Relaxed surfaces of Cu3Zn (Pm-3m)

Miller indices refer to the conventional cell with roughly a = 3.6 Å. A slab's termination, or an adsorbate's site, needn't be the most stable one. Unless it was free, the lattice is the bulk crystal's, which may come from another functional.

A (111) slab (21 Cu and 7 Zn atoms), relaxed in r2SCAN:
28
Lattice="5.1259 0 0 2.5629 4.4391 0 0 0 26.6958" pbc="T T F"
Zn 5.126 2.959 6.946
Cu 1.279 0.738 7.114
Cu 3.847 0.738 7.114
Cu 2.563 2.962 7.114
Zn 2.563 1.48 9.182
Cu 5.126 1.487 9.165
Cu 3.851 3.696 9.165
Cu 6.401 3.696 9.165
Zn 0 0 11.257
Cu 2.563 0 11.261
Cu 1.281 2.22 11.261
Cu 3.844 2.22 11.261
Cu 1.281 0.74 13.348
Cu 3.844 0.74 13.348
Cu 2.563 2.959 13.348
Zn 5.126 2.959 13.348
Zn 2.563 1.48 15.439
Cu 5.126 1.48 15.435
Cu 3.844 3.699 15.435
Cu 6.407 3.699 15.435
Zn 0 0 17.514
Cu 3.851 2.223 17.531
Cu 6.401 2.223 17.531
Cu 5.126 4.432 17.531
Cu 1.284 0.741 19.582
Cu 3.842 0.741 19.582
Cu 2.563 2.956 19.582
Zn 5.126 2.959 19.75

A (100) slab (12 Cu and 4 Zn atoms), relaxed in r2SCAN with the first 8 atoms held:
16
Lattice="3.6245 0 0 0 3.6245 0 0 0 26.8259" pbc="T T F"
Zn 0 0 10.695
Cu 1.812 1.812 10.695
Cu 1.812 0 12.507
Cu 0 1.812 12.507
Zn 0 0 14.319
Cu 1.812 1.812 14.319
Cu 1.812 0 16.131
Cu 0 1.812 16.131
Zn 0 0 7.074
Cu 1.812 1.812 7.179
Cu 1.812 0 8.888
Cu 0 1.812 8.888
Zn 0 0 17.945
Cu 1.812 1.812 17.934
Cu 1.812 0 19.673
Cu 0 1.812 19.673

A (221) slab (54 Cu and 18 Zn atoms), relaxed in r2SCAN:
72
Lattice="5.1259 0 0 0 15.3777 0 0 0 25.0136" pbc="T T F"
Cu 1.272 1.16 7.24
Cu 3.854 1.16 7.24
Zn 2.563 14.426 7.587
Zn 0 6.815 7.74
Cu 2.563 6.802 7.823
Cu 0 14.472 7.754
Cu 1.267 4.723 8.309
Cu 3.859 4.723 8.309
Cu 1.285 12.391 8.341
Cu 3.841 12.391 8.341
Zn 0 10.251 8.749
Cu 0 2.608 8.83
Zn 2.563 2.633 8.781
Cu 2.563 10.276 8.886
Cu 1.274 8.177 9.432
Cu 3.852 8.177 9.432
Cu 1.289 0.437 9.55
Cu 3.837 0.437 9.55
Cu 0 6.008 10.139
Zn 2.563 5.998 10.134
Zn 0 13.681 10.134
Cu 2.563 13.687 10.114
Cu 1.281 3.849 10.685
Cu 3.845 3.849 10.685
Cu 1.28 11.522 10.694
Cu 3.846 11.522 10.694
Zn 0 1.732 11.297
Cu 2.563 1.741 11.284
Cu 0 9.394 11.267
Zn 2.563 9.381 11.283
Cu 1.282 7.274 11.901
Cu 3.844 7.274 11.901
Cu 1.282 14.97 11.934
Cu 3.843 14.97 11.934
Zn 0 5.126 12.507
Cu 2.563 5.126 12.507
Cu 0 12.815 12.507
Zn 2.563 12.815 12.507
Cu 1.282 2.978 13.113
Cu 3.844 2.978 13.113
Cu 1.282 10.66 13.08
Cu 3.843 10.66 13.08
Cu 0 0.858 13.747
Zn 2.563 0.871 13.731
Zn 0 8.52 13.716
Cu 2.563 8.51 13.73
Cu 1.281 6.403 14.329
Cu 3.845 6.403 14.329
Cu 1.28 14.107 14.319
Cu 3.846 14.107 14.319
Cu 0 4.244 14.875
Zn 2.563 4.254 14.88
Zn 0 11.949 14.879
Cu 2.563 11.942 14.899
Cu 1.289 9.815 15.464
Cu 3.837 9.815 15.464
Cu 1.274 2.074 15.582
Cu 3.852 2.074 15.582
Cu 2.563 15.353 16.127
Cu 0 7.644 16.183
Zn 2.563 7.619 16.233
Zn 0 0 16.265
Cu 1.267 5.529 16.705
Cu 3.859 5.529 16.705
Cu 1.285 13.238 16.673
Cu 3.841 13.238 16.673
Cu 2.563 3.45 17.191
Zn 0 3.437 17.274
Cu 0 11.158 17.259
Zn 2.563 11.203 17.427
Cu 1.272 9.092 17.773
Cu 3.854 9.092 17.773

A (110) slab (36 Cu and 12 Zn atoms), relaxed in r2SCAN:
48
Lattice="5.1259 0 0 0 7.2491 0 0 0 29.5177" pbc="T T F"
Cu 1.278 5.437 7.285
Cu 3.848 5.437 7.285
Zn 0 0.111 8.247
Zn 0 3.514 8.247
Cu 2.563 0.014 8.382
Cu 2.563 3.61 8.382
Cu 1.278 1.812 9.58
Cu 3.848 1.812 9.58
Cu 1.273 5.437 9.691
Cu 3.852 5.437 9.691
Cu 0 0.014 10.896
Zn 2.563 0.021 10.914
Cu 0 3.611 10.896
Zn 2.563 3.604 10.914
Cu 1.275 1.812 12.189
Cu 3.851 1.812 12.189
Cu 1.283 5.437 12.201
Cu 3.842 5.437 12.201
Cu 2.563 0.008 13.473
Zn 0 3.625 13.474
Cu 2.563 3.617 13.473
Zn 0 7.248 13.474
Cu 1.279 1.812 14.761
Cu 3.847 1.812 14.761
Cu 1.284 5.437 14.757
Cu 3.842 5.437 14.757
Zn 2.563 0.001 16.044
Cu 0 3.632 16.045
Zn 2.563 3.624 16.044
Cu 0 7.241 16.045
Cu 1.279 1.812 17.317
Cu 3.846 1.812 17.317
Cu 1.288 5.437 17.328
Cu 3.838 5.437 17.328
Zn 0 3.645 18.604
Cu 2.563 3.639 18.621
Zn 0 7.228 18.604
Cu 2.563 7.235 18.621
Cu 1.289 1.812 19.826
Cu 3.836 1.812 19.826
Cu 1.285 5.437 19.938
Cu 3.841 5.437 19.938
Cu 0 3.639 21.136
Cu 0 7.235 21.136
Zn 2.563 3.735 21.27
Zn 2.563 7.138 21.27
Cu 1.285 1.812 22.233
Cu 3.84 1.812 22.233
